Relaxed surfaces of La2Ti3O9 (C2/m)

Miller indices refer to the conventional cell with roughly a = 16.5 Å, b = 5.5 Å, c = 9.6 Å, beta = 125.0°. A slab's termination, or an adsorbate's site, needn't be the most stable one. Unless it was free, the lattice is the bulk crystal's, which may come from another functional.

A (40-1) slab with F added as an adsorbate (1 F, 16 La, 72 O and 24 Ti atoms, net moment 0.3 μB), relaxed in r2SCAN with the first 66 atoms held:
113
Lattice="5.4631 0 0 0 31.6918 0 0 0 23.7213" pbc="T T F"
O 0 5.253 5.809
O 0 8.22 6.746
O 2.732 24.331 6.737
La 2.732 4.061 6.754
O 0 11.417 7.032
Ti 0 6.424 7.074
O 1.426 14.214 7.07
O 4.037 14.214 7.07
O 1.253 30.133 7.073
O 4.21 30.133 7.073
Ti 2.732 22.569 7.225
O 2.732 27.721 7.369
O 1.377 2.436 7.629
O 4.086 2.436 7.629
Ti 0 9.838 7.728
La 2.732 12.514 7.73
O 1.48 18.129 7.667
O 3.983 18.129 7.667
Ti 2.732 25.938 7.715
La 0 28.228 7.941
O 1.387 21.876 8.045
O 4.076 21.876 8.045
O 1.403 5.738 8.112
O 4.06 5.738 8.112
Ti 2.732 29.958 8.064
Ti 0 14.295 8.17
La 0 0.097 8.295
La 2.732 16.223 8.279
O 2.732 0.074 8.561
O 0 15.992 8.609
Ti 0 17.939 8.653
O 1.342 25.955 8.827
O 4.121 25.955 8.827
Ti 2.732 1.882 8.915
O 1.365 10.02 8.933
O 4.098 10.02 8.933
O 2.732 3.832 9.329
La 0 3.854 9.284
O 0 19.677 9.329
La 2.732 19.699 9.284
O 1.409 13.566 9.535
O 4.054 13.566 9.535
O 1.322 29.412 9.535
O 4.141 29.412 9.535
Ti 2.732 5.912 9.565
Ti 0 21.758 9.565
O 2.732 7.677 10.126
O 0 23.523 10.126
O 1.31 1.763 10.237
O 4.154 1.763 10.237
Ti 2.732 9.544 10.195
O 1.422 17.608 10.237
O 4.041 17.608 10.237
Ti 0 25.39 10.195
La 0 11.531 10.611
O 2.732 11.531 10.611
O 0 27.377 10.611
La 2.732 27.377 10.611
O 1.422 5.454 10.985
O 4.041 5.454 10.985
Ti 2.732 13.519 11.027
O 1.31 21.3 10.985
O 4.154 21.3 10.985
Ti 0 29.365 11.027
O 2.732 15.386 11.095
O 0 31.232 11.095
Ti 0.011 1.319 11.537
O 1.372 25.506 11.514
O 4.013 25.557 11.52
Ti 2.727 17.16 11.582
O 1.351 9.662 11.665
O 4.108 9.65 11.666
O 5.457 3.361 11.81
O 2.749 19.19 11.76
La 2.793 3.489 11.887
La 5.449 19.136 11.963
O 4.038 28.982 12.21
Ti 0.002 5.367 12.323
O 1.397 12.959 12.356
O 4.07 12.961 12.354
O 1.305 28.762 12.418
Ti 2.711 20.928 12.512
O 0.017 7.183 12.623
O 2.565 22.916 12.563
O 1.382 1.455 12.945
Ti 2.704 24.643 12.887
O 1.321 17.127 12.992
O 4.138 17.123 12.998
La 0.011 22.69 13.003
La 2.747 7.107 13.056
Ti 0.01 9.019 13.128
O 4.168 1.536 13.205
La 2.738 10.767 13.269
La 5.373 26.543 13.392
O 1.412 4.807 13.549
Ti 0.002 13.034 13.48
O 1.24 20.711 13.499
O 4.18 20.829 13.519
Ti 2.765 29.105 13.507
O 4.162 4.822 13.582
O 5.462 11.229 13.862
O 4.212 24.629 13.898
Ti 0 16.455 13.995
O 1.361 24.916 14.028
Ti 2.682 0.841 14.091
O 1.493 8.8 14.11
O 3.992 8.796 14.114
O 3.148 27.603 14.277
La 0.201 3.078 14.436
O 0.002 14.619 14.365
O 2.711 30.739 14.417
O 2.22 1.982 15.346
F 0 17.312 15.549

A (310) slab (12 La, 54 O and 18 Ti atoms), relaxed in r2SCAN with the first 32 atoms held:
84
Lattice="9.5282 0 0 -4.7059 10.5976 0 0 0 26.1154" pbc="T T F"
O 7.863 1.418 11.284
La 0 8.449 11.326
O 4.764 8.449 11.326
O 6.371 4.882 11.367
O 4.106 6.032 12.109
O 2.465 9.542 12.078
Ti 6.267 0.661 12.207
O 5.604 2.482 12.229
Ti 4.588 4.187 12.215
O -0.898 6.017 12.226
O -2.465 9.401 12.25
O 0.6 2.371 12.266
Ti 3.141 7.676 12.269
O 1.479 7.134 12.929
La 7.902 3.51 13.04
La 6.332 7.014 13.075
O 0 10.561 13.058
La 4.764 10.561 13.058
O 3.227 3.39 13.187
Ti 1.565 2.849 13.847
O 4.106 8.154 13.849
O 7.171 1.124 13.865
O 5.604 4.508 13.889
Ti 0.118 6.338 13.9
O -0.898 8.042 13.887
Ti -1.561 9.864 13.908
O 2.241 0.983 14.037
O 0.6 4.493 14.006
O -1.665 5.642 14.748
O -0.058 2.076 14.79
La 4.706 2.076 14.79
O -3.157 9.107 14.831
O 0.909 6.196 7.153
La -0.169 4.506 8.045
O 3.528 4.631 7.957
O 3.17 7.568 8.116
O 0.916 9.239 8.12
O 4.376 1.784 8.333
Ti 1.417 7.388 8.392
O 8.429 1.818 8.819
O 7.047 5.024 8.762
Ti -0.107 10.596 8.835
Ti 3.231 3.227 8.887
O 5.457 8.684 8.851
O 1.408 2.955 9.168
La 4.82 6.336 9.27
O -0.071 6.425 9.532
La 3.333 9.732 9.537
O -1.451 9.785 9.637
La 6.48 2.846 9.755
O 5.685 0.277 10.251
Ti 0.044 2.081 10.313
O 4.144 3.818 10.346
O 2.082 7.747 10.348
Ti -3.191 9.166 10.327
O 0.612 0.287 10.453
O -0.825 3.868 10.455
Ti -1.583 5.692 10.475
O -2.452 7.358 10.539
O 7.173 3.172 15.532
O 5.606 6.691 15.641
O 4.093 10.271 15.623
O 2.289 3.05 15.748
O 0.554 6.601 15.744
O -0.828 10.238 15.713
Ti 6.196 4.9 15.844
Ti 4.723 8.493 15.845
Ti 7.898 1.311 15.884
La -0.277 4.108 16.445
La -1.818 7.622 16.482
O 6.157 0.856 16.589
O 4.745 3.909 16.588
O 3.163 7.768 16.644
La 1.558 0.699 16.89
Ti 1.645 7.07 17.106
O -2.152 5.367 17.212
O -0.588 1.866 17.271
Ti 2.978 3.848 17.264
O -3.698 8.913 17.255
Ti 0.205 10.219 17.256
O 1.834 5.309 17.689
O 0.47 8.384 17.713
O 3.605 0.13 18.214
O 2.458 2.576 18.26

A (31-3) slab (16 La, 72 O and 24 Ti atoms), relaxed in r2SCAN with the first 44 atoms held:
112
Lattice="11.5954 0 0 3.854 10.9868 0 0 0 26.6227" pbc="T T F"
Ti 9.618 2.678 11.811
O 7.713 8.108 11.808
O 3.861 8.244 11.837
La 0 0 11.939
Ti 1.927 2.72 11.907
Ti 5.842 2.658 11.917
La 3.847 5.512 11.939
La 7.725 5.493 11.939
La 11.603 5.475 11.938
O 11.587 8.103 11.889
O 11.588 2.743 12.04
O 3.863 2.884 11.988
Ti 9.607 8.329 11.96
Ti 13.523 8.267 11.97
O 7.736 2.878 12.069
Ti 5.832 8.309 12.066
O 5.792 6.754 13.175
O 9.718 6.786 13.218
O 5.656 9.736 13.232
O 5.794 4.133 13.311
O 9.706 4.101 13.345
O 1.882 4.166 13.278
O 13.447 6.828 13.266
O 13.519 9.627 13.311
O 9.737 1.438 13.356
O 1.87 1.48 13.404
O 5.797 1.512 13.448
O 9.787 9.517 13.39
O 3.853 5.388 14.554
O 7.726 5.383 14.635
O 11.596 5.524 14.583
Ti 9.611 10.945 14.557
Ti 9.661 -0.001 14.653
O 11.597 0.163 14.733
La 3.864 2.773 14.684
La 7.742 2.755 14.684
La 11.581 2.791 14.684
Ti 9.662 5.547 14.715
Ti 5.746 5.608 14.706
La 11.589 8.266 14.684
Ti 5.835 10.924 14.663
O 7.727 0.022 14.786
O 3.875 0.158 14.814
Ti 1.971 5.588 14.811
O 13.513 6.706 7.917
O 2.214 3.666 8.024
O 6.533 10.065 8.015
O 5.707 7.044 8.083
O 9.658 7.101 8.127
O 13.473 9.42 8.088
O 4.93 0.752 8.329
O 7.785 0.087 8.941
Ti 1.87 5.133 8.901
La 3.61 7.996 8.868
La 11.744 7.976 8.928
La 7.648 8.218 8.927
O 3.851 10.792 9.117
O 3.906 5.347 9.235
O 7.71 5.544 9.214
O 11.535 5.461 9.239
Ti 5.796 5.633 9.244
La 3.904 2.68 9.284
Ti 9.645 5.615 9.271
Ti 5.636 10.847 9.287
Ti 13.452 10.833 9.277
Ti 6.053 0.093 9.492
O 9.583 9.341 10.162
O 2.109 1.369 10.423
O 5.748 3.998 10.464
O 13.557 6.929 10.543
O 5.789 9.473 10.475
O 9.876 1.307 10.594
O 1.976 4.2 10.693
O 9.615 4.201 10.677
O 5.772 6.717 10.682
O 9.661 6.743 10.696
O 13.549 9.669 10.651
O 5.623 1.267 10.762
O 1.858 1.533 15.911
O 5.833 4.055 15.916
O 9.669 4.062 15.924
O 5.806 1.273 16.028
O 9.692 1.387 15.973
O 1.939 4.134 15.953
O 5.694 6.851 16.082
O 13.352 7.038 16.072
O 9.732 6.895 16.238
O 10.033 9.586 16.174
O 13.388 9.727 16.269
O 5.814 9.869 16.391
O 7.726 2.794 17.228
Ti 5.378 8.226 17.211
O 3.832 2.695 17.295
Ti 13.529 8.292 17.328
Ti 1.949 2.636 17.375
O 11.639 2.796 17.415
La 11.475 0.336 17.525
La 7.736 0.418 17.499
Ti 10.048 8.3 17.455
La 4.045 0.101 17.609
Ti 5.738 2.92 17.629
La 7.486 5.571 17.645
Ti 9.668 3.073 17.659
O 3.631 8.631 17.962
O 11.853 8.522 18.088
O 1.955 1.145 18.448
O 6.479 7.726 18.399
O 9.657 1.307 18.544
O 8.882 9.015 18.484
O 5.813 1.273 18.581
O 9.33 4.477 18.617
O 5.939 4.317 18.659

A (110) slab (12 La, 54 O and 18 Ti atoms), relaxed in r2SCAN with the first 38 atoms held:
84
Lattice="8.6466 0 0 -3.4609 7.9934 0 0 0 31.2122" pbc="T T F"
La 3.479 5.291 12.066
O -0.888 3.515 12.397
O 1.787 7.26 12.481
Ti -2.535 7.534 12.468
O 5.993 5.484 12.881
Ti 6.053 3.544 13.33
O 1.737 3.767 13.29
O 4.297 7.499 13.27
O 6.058 1.679 13.745
La 0.004 5.676 13.745
O 4.358 3.853 14.219
O -1.729 7.585 14.199
Ti 2.602 7.808 14.159
O 2.661 5.868 14.608
Ti 2.543 3.819 15.021
O 6.868 4.092 15.009
O 0.896 7.838 15.092
La 5.176 6.061 15.423
O 2.779 2.044 15.494
Ti 2.538 0.219 15.816
O 0.878 4.324 15.81
O 6.859 0.089 15.905
La 5.195 2.239 16.275
O -0.859 6.236 16.275
O 3.53 4.39 16.645
O 0.865 0.154 16.741
Ti -0.795 4.259 16.734
O -1.036 2.435 17.056
La 1.753 6.411 17.127
O 3.522 0.386 17.542
Ti 7.847 0.66 17.529
O 6.032 4.634 17.458
O 4.267 6.604 17.942
O 6.032 0.626 18.331
Ti 4.327 4.664 18.391
O 0.011 4.887 18.351
O 4.332 2.799 18.806
La -1.722 6.796 18.806
O -0.038 3.32 7.283
O 7.876 0.456 8.327
O 3.389 2.781 8.314
Ti -0.904 2.283 8.379
La 1.634 4.273 8.616
O 5.129 5.353 8.688
O 6.12 2.732 9.143
O -0.038 6.152 9.16
Ti 4.31 6.805 9.155
Ti 4.266 2.517 9.785
O 2.63 6.354 9.768
O 0.006 2.916 9.872
O 4.577 0.768 10.255
La -1.789 4.931 10.34
Ti 0.714 6.917 10.582
O 2.663 3.296 10.735
O 5.04 6.962 10.819
O 0.858 5.081 11.307
La 6.806 1.182 11.444
O 5.236 3.325 11.496
O -0.922 7.033 11.576
Ti 0.996 3.152 11.712
O 0.68 1.309 11.96
Ti 4.25 0.986 19.205
O 0.001 0.61 19.282
O 2.737 4.975 19.364
O 0.915 6.975 19.626
O 5.323 5.309 19.956
O 2.619 0.862 20.061
Ti 0.736 4.966 20.203
La 3.437 7.202 20.413
O 1.032 3.16 20.624
O 5.195 1.129 20.942
O -0.841 5.349 21.033
Ti 0.921 1.328 21.154
O -2.313 7.322 21.564
Ti 5.907 5.452 21.674
O 1.678 5.621 21.713
La 3.136 3.731 21.752
O 7.816 1.219 21.907
La 0.122 7.626 22.101
O 4.253 5.804 22.27
Ti 6.131 1.829 22.376
O 5.708 3.631 22.355
O 2.156 1.67 22.462
O 5.199 0.859 23.479

A (311) slab (16 La, 72 O and 24 Ti atoms), relaxed in r2SCAN with the first 44 atoms held:
112
Lattice="10.9832 0 0 -0.0064 11.5954 0 0 0 26.6915" pbc="T T F"
O 0.048 7.713 11.842
O 10.948 11.587 11.836
Ti 5.434 1.971 11.884
Ti 5.537 5.747 11.905
Ti 5.439 9.651 11.946
Ti 10.872 1.927 11.999
O 0.02 3.861 11.978
La 2.665 3.87 11.954
Ti 10.773 5.831 12.04
La 2.662 7.709 11.991
O 5.307 7.717 11.967
La 2.661 11.587 11.972
La 8.152 11.587 11.972
O 5.279 3.865 12.103
Ti 10.877 9.607 12.061
O 5.356 11.587 12.109
O 1.413 9.653 13.222
O 9.435 9.786 13.236
O 4.026 1.923 13.346
O 9.517 1.923 13.346
O 1.374 1.984 13.253
O 1.323 5.713 13.294
O 3.99 5.835 13.313
O 6.678 1.861 13.438
O 4.055 9.606 13.378
O 6.722 9.728 13.397
O 9.593 5.655 13.456
O 6.632 5.788 13.47
O 2.689 3.854 14.582
Ti 8.151 5.834 14.631
O 2.766 11.576 14.589
Ti 8.163 1.918 14.692
La 5.384 3.854 14.719
La 10.876 3.854 14.719
Ti 2.606 5.79 14.746
O 2.738 7.724 14.724
La 5.382 7.732 14.701
Ti 8.255 9.61 14.652
La 5.38 11.571 14.737
O 8.024 11.58 14.714
Ti 2.617 1.874 14.808
O 7.996 7.728 14.849
Ti 2.507 9.694 14.786
O 8.08 3.854 14.856
O 4.197 6.064 7.968
O 4.12 9.448 8.031
O 8.854 10.141 8.04
O 1.098 5.804 8.135
O 1.072 9.665 8.088
O 8.656 1.231 8.176
O 1.005 1.931 8.176
O 8.519 4.089 8.746
O 7.996 7.47 8.745
La 10.73 11.502 8.794
Ti 2.841 5.709 9.002
Ti 2.713 9.77 9.028
La 5.135 7.775 9.126
O 2.675 3.807 9.201
La 0.17 3.974 9.168
La 0.311 7.74 9.197
O 2.582 0.046 9.325
Ti 2.497 1.895 9.254
Ti 8.183 2.302 9.388
O 2.624 7.716 9.435
Ti 8.213 9.27 9.359
Ti 8.17 5.761 9.468
O 9.701 5.892 10.366
O 6.786 9.798 10.45
O 9.643 1.902 10.461
O 6.747 5.721 10.482
O 9.558 9.731 10.496
O 6.919 1.707 10.641
O 3.975 1.921 10.707
O 1.377 2.044 10.701
O 1.311 5.673 10.714
O 4.02 5.862 10.664
O 1.277 9.639 10.676
O 3.95 9.608 10.739
O 4.197 5.883 15.937
O 6.574 9.694 15.908
O 4.11 1.908 15.966
O 6.686 1.866 16.016
O 1.2 1.997 16.045
O 9.645 5.985 15.977
O 9.408 1.833 16.224
O 6.928 5.742 16.191
O 1.425 5.789 16.229
O 3.963 9.53 16.151
O 1.331 9.677 16.22
O 9.203 9.559 16.334
Ti 10.806 9.399 17.202
O 10.667 3.949 17.303
La 2.716 7.613 17.299
Ti 5.529 1.875 17.418
Ti 10.813 2.147 17.357
O 5.387 3.78 17.409
Ti 10.705 5.894 17.372
Ti 5.582 9.715 17.403
O 5.353 7.773 17.458
O 5.312 11.57 17.496
Ti 5.12 5.667 17.746
La 7.818 7.491 17.702
La 7.924 3.998 17.88
O 0.272 7.703 17.854
La 8.372 0.025 17.965
O 10.455 10.547 18.432
O 7.053 9.645 18.517
O 6.944 1.919 18.598
O 9.369 5.872 18.586
O 3.652 6.008 18.627
O 9.987 1.594 18.786
O 6.647 5.73 18.792

A (11-1) slab (12 La, 54 O and 18 Ti atoms), relaxed in r2SCAN with the first 32 atoms held:
84
Lattice="8.6466 0 0 -1.735 8.5359 0 0 0 29.9748" pbc="T T F"
O 5.993 0.427 12.611
O 7.776 2.383 12.559
O 1.044 4.643 12.676
O 2.623 6.856 12.722
O 1.787 2.095 13.342
Ti 0.808 6.353 13.347
La 0.004 0.07 13.421
La 3.46 4.338 13.421
Ti 6.112 2.323 13.494
O 5.133 6.581 13.499
O 4.297 1.819 14.12
O 5.876 4.032 14.165
O 0.926 8.248 14.23
O -0.857 6.293 14.282
O 6.917 1.338 14.918
Ti 2.602 1.541 15.018
Ti 6.117 5.692 14.988
O 1.795 5.85 14.994
La 3.441 7.92 15
O 0.896 1.011 15.787
O 2.597 3.288 15.79
O 4.297 5.565 15.793
O 6.053 7.556 15.79
O 3.398 0.727 16.587
Ti 7.723 0.884 16.592
Ti 2.592 5.035 16.562
La 0.018 7.192 16.58
O 6.923 5.239 16.662
O 6.05 0.284 17.299
O 7.965 2.544 17.415
O 2.532 6.864 17.351
O 0.897 4.757 17.461
O 3.445 7.734 7.576
O 0.043 3.858 7.713
O 3.436 4.363 8.726
Ti 4.216 0.044 8.801
La 1.569 2.464 8.78
La 4.829 6.353 8.766
O 8.468 0.624 8.88
Ti -0.883 4.577 9.019
O -1.284 6.394 9.023
O 0.683 8.498 9.136
O 4.465 1.801 9.225
O 6.087 3.936 9.244
Ti -1.002 8.017 10.035
Ti 4.26 3.66 10.176
O 3.393 7.9 10.22
O -0.01 3.539 10.274
La 6.842 1.564 10.377
O 2.644 3.066 10.992
O 5.934 7.716 10.966
O 0.914 1.167 11.088
O 4.369 5.378 11.053
O 5.154 2.761 11.754
O 0.02 7.361 11.816
Ti 4.338 7.121 11.929
La 3.391 0.711 11.97
Ti 0.811 2.965 11.978
O 0.088 0.029 17.976
La 1.773 2.149 18.134
Ti 7.692 4.276 18.144
O 3.393 4.476 18.144
La 5.249 6.478 18.122
Ti 4.434 0.261 18.379
O -0.741 6.209 18.735
O 0.846 8.295 18.822
O 4.16 1.966 18.956
O 6.062 4.314 19.054
La 1.749 5.817 19.595
O -0.009 3.838 19.844
Ti -0.725 7.867 19.879
O 3.312 7.937 19.885
Ti 4.422 3.588 19.961
O 6.083 7.359 20.27
O 0.877 1.164 20.449
O 4.139 5.563 20.408
O 2.501 3.522 20.563
Ti 0.882 2.865 21.139
O 0.044 6.825 21.112
Ti 4.597 7.106 21.244
O 5.358 3.265 21.365
La 6.989 4.954 21.622
O -0.015 3.555 22.483
O 5.315 6.481 22.674

A (21-1) slab (20 La, 90 O and 30 Ti atoms), relaxed in r2SCAN with the first 48 atoms held:
140
Lattice="10.9832 0 0 -2.6164 14.2702 0 0 0 27.3704" pbc="T T F"
Ti 5.544 5.28 11.815
Ti 0.107 5.403 11.804
O 9.57 6.507 12.164
O 6.928 6.671 12.161
O 2.776 13.639 12.154
O -2.482 13.758 12.192
La 0.162 13.783 12.19
O 1.548 6.485 12.296
O 4.262 6.656 12.284
Ti 2.728 7.896 12.51
Ti 8.476 8.002 12.628
O -1.327 9.413 12.843
La 0.059 2.115 12.949
O 2.703 2.14 12.947
O 6.943 9.242 12.855
O 8.428 2.259 12.985
O 4.276 9.227 12.977
O 1.634 9.39 12.975
Ti 0.115 10.495 13.335
Ti 5.66 10.618 13.324
O 0.035 4.648 13.648
La 2.831 4.78 13.685
La 8.323 4.78 13.685
O 5.627 4.911 13.722
O 4.175 11.809 13.719
O 1.523 11.915 13.685
O 7.015 11.915 13.685
O -1.129 12.021 13.651
Ti 8.369 13.212 14.047
Ti 2.931 13.335 14.036
O 4.028 0.169 14.396
O 1.386 0.333 14.393
O 8.218 7.3 14.386
O 2.959 7.42 14.423
La 5.603 7.445 14.422
O 6.989 0.146 14.527
O 9.703 0.318 14.515
Ti 8.17 1.557 14.742
Ti 2.934 1.664 14.86
O 1.401 2.903 15.087
O 4.114 3.075 15.075
O 9.717 2.888 15.209
O 7.075 3.052 15.207
La 2.884 10.046 15.18
O 5.528 10.071 15.179
O 0.269 10.191 15.217
Ti 5.556 4.156 15.566
Ti 0.118 4.279 15.555
O 6.735 5.372 7.92
O 4.257 4.654 8.145
O 8.508 7.744 8.123
Ti 5.102 6.138 8.231
O 4.036 7.828 8.156
O 0.38 0.817 8.521
O 5.27 0.91 8.521
La 2.818 0.554 8.702
La 6.005 3.214 8.87
O 1.397 10.13 8.927
Ti 2.991 9.113 8.971
Ti 8.327 9.236 8.978
O 6.697 10.134 9.102
O 2.539 2.775 9.214
O 8.495 3.419 9.275
O 4.124 10.437 9.323
O -1.388 10.551 9.259
La 0.111 3.207 9.435
Ti 0.258 11.434 9.641
La 8.377 5.929 9.733
Ti 5.658 11.75 9.704
O 1.535 12.818 9.714
O 7.181 12.752 9.879
O 4.308 12.984 9.908
O -0.21 5.506 9.952
O 5.587 6.263 10.017
O -1.035 13.049 9.966
Ti -0.006 0.055 10.1
Ti 5.688 0.174 10.161
O 9.733 1.403 10.647
O 6.798 1.559 10.559
O 3.965 1.086 10.731
O 8.172 8.503 10.654
O 2.984 8.564 10.702
O 1.345 1.266 10.899
La 5.592 8.467 10.851
Ti 8.335 2.625 11.022
Ti 2.905 2.709 11.045
O 7.004 4.187 11.263
O 4.207 3.998 11.389
O 5.632 11.084 11.409
O 0.269 11.198 11.443
O 1.396 3.878 11.493
La 2.927 11.307 11.49
La 8.423 11.294 11.483
O 9.739 3.854 11.601
O 6.907 5.706 15.77
O 4.266 5.681 15.878
La 0.118 12.522 15.881
La 5.606 12.536 15.887
O 2.776 12.632 15.927
O 1.455 5.562 15.981
O 8.397 12.745 15.962
O 9.642 5.373 16.107
Ti 2.757 6.851 16.325
Ti 8.31 6.935 16.349
La 0.07 1.093 16.52
O 4.317 8.293 16.471
O 1.697 8.474 16.64
O 2.678 0.996 16.668
O 8.474 1.056 16.716
O 6.912 8.156 16.724
O -1.136 8 16.811
Ti -0.025 9.385 17.209
Ti 5.669 9.505 17.27
O 0.076 3.296 17.353
O 5.872 4.054 17.418
O 4.081 10.781 17.404
O -1.263 10.845 17.462
O 6.848 11.078 17.491
La 8.269 3.63 17.637
O 1.511 11.012 17.656
Ti 8.372 12.08 17.666
Ti 2.788 12.396 17.73
La 5.551 6.353 17.936
O -1.079 13.392 18.047
O 8.151 6.14 18.095
O 4.434 13.278 18.111
O 3.123 6.785 18.156
O 7.332 13.695 18.268
Ti 8.318 0.323 18.393
Ti 2.671 0.446 18.399
O 1.649 13.699 18.443
La -0.343 6.346 18.5
La 2.844 9.005 18.669
O 0.392 8.649 18.849
O 5.282 8.742 18.849
Ti 0.56 3.421 19.14
O 1.627 1.732 19.214
O 8.137 1.816 19.247
O 1.406 4.906 19.226
O 9.911 4.188 19.451

A (42-1) slab (20 La, 90 O and 30 Ti atoms), relaxed in r2SCAN with the first 56 atoms held:
140
Lattice="8.7105 0 0 -0.1263 17.7454 0 0 0 27.9347" pbc="T T F"
O 7.777 3.802 11.781
La 3.359 12.675 11.781
Ti 5.938 4.63 12.014
O 1.511 4.735 11.989
O 5.799 13.602 11.979
O 4.359 5.628 12.052
O 7.005 6.294 12.274
O 2.614 15.207 12.346
Ti 2.636 6.231 12.366
O 0.803 7.234 12.499
La 5.092 16.064 12.524
Ti 7.709 8.049 12.725
O 3.326 8.07 12.656
O 7.654 16.994 12.749
La 1.704 0 12.912
O 5.996 8.873 12.912
O 4.339 0.751 13.075
Ti 4.283 9.696 13.099
O -0.044 9.675 13.168
La 6.9 1.681 13.301
O 2.479 10.511 13.326
O 0.668 2.538 13.478
Ti 0.645 11.514 13.458
O 4.988 11.451 13.551
O 6.193 4.143 13.846
O 7.634 12.117 13.772
O 1.771 13.01 13.835
Ti 6.055 13.115 13.811
La 8.634 5.07 14.044
O 4.215 13.943 14.044
O 2.364 5.997 14.242
Ti 2.376 14.77 14.277
O 6.66 14.875 14.252
O 0.797 15.769 14.315
O 3.443 16.434 14.537
O 7.889 7.602 14.609
Ti 7.785 16.372 14.629
La 1.657 8.458 14.787
O 5.952 17.374 14.762
O 8.601 0.464 14.919
Ti 4.274 0.444 14.988
O 4.218 9.389 15.012
O 2.561 1.267 15.175
La 6.853 10.14 15.175
O 0.777 10.891 15.338
Ti 0.848 2.091 15.362
O 5.231 2.07 15.431
O 7.754 2.906 15.589
La 3.338 11.822 15.564
Ti 5.92 3.908 15.721
O 5.817 12.678 15.741
O 1.552 3.846 15.814
O 4.198 4.511 16.035
O 7.046 5.405 16.098
Ti 2.619 5.51 16.074
O 2.631 14.283 16.109
O 0.953 13.118 7.912
La 3.302 13.573 8.223
O 6.088 14.701 8.263
O 8.032 7.447 8.418
O 2.556 15.765 8.501
La 8.516 15.096 8.623
O 7.339 17.705 8.942
La 5.087 16.84 8.986
Ti 7.644 8.999 9.112
O 5.828 9.313 9.109
O 0.169 10.408 9.113
O 3.274 8.95 9.23
O 4.713 1.505 9.308
O 2.667 11.571 9.343
O 5.116 12.284 9.38
Ti 4.278 10.405 9.474
Ti 0.727 12.152 9.525
La 6.914 2.57 9.707
O 0.457 3.578 9.701
O 7.826 13.168 9.814
Ti 6.064 13.767 10.013
O 6.174 5.073 10.054
La 4.699 7.1 10.141
O 1.741 13.88 10.178
O 4.236 14.703 10.223
La 8.63 5.93 10.298
Ti 2.392 15.634 10.429
O 2.46 6.742 10.493
O 6.761 15.659 10.516
O 0.722 16.495 10.57
O 7.992 8.417 10.797
O 3.456 17.224 10.843
Ti 7.679 17.337 10.772
Ti 4.207 1.375 11.064
La 1.667 9.256 11.096
O 6.042 0.338 11.164
O 8.506 1.344 11.232
O 4.112 10.374 11.256
O 2.464 1.939 11.374
Ti 0.915 3.03 11.388
O 0.981 11.656 11.536
O 5.345 2.856 11.563
O 0.83 6.263 16.346
La 5.092 15.119 16.411
O 3.208 7.237 16.529
O 7.62 16.137 16.537
Ti 7.637 7.206 16.735
O 6.088 8.193 16.74
O 4.294 0.055 16.895
O 0.043 8.837 16.976
O 2.421 9.785 17.024
La 6.947 0.743 17.106
Ti 4.317 8.843 17.138
Ti 0.74 10.684 17.135
O 5.069 10.68 17.207
O 0.775 1.776 17.349
La 3.382 2.498 17.31
O 7.64 11.333 17.377
Ti 6.004 12.268 17.518
O 6 3.34 17.671
O 1.65 12.252 17.689
La 8.581 4.291 17.775
O 4.209 13.169 17.772
Ti 2.381 13.952 17.875
O 2.516 4.945 18.056
O 6.752 14.043 18.054
Ti 7.843 15.546 18.252
O 8.057 6.506 18.37
O 0.739 14.792 18.431
O 3.359 15.588 18.437
O 5.846 16.582 18.423
La 1.796 7.433 18.548
Ti 4.083 17.21 18.627
O 3.899 8.398 18.761
O 8.353 17.473 18.883
O 2.552 0.517 19.034
Ti 0.873 1.195 19.085
O 5.115 1.284 19.07
Ti 5.918 2.824 19.417
O 7.722 2.452 19.457
O 1.656 3.002 19.604
Ti 2.751 4.476 19.841
O 4.539 3.911 20.061
O 2.074 5.959 20.438
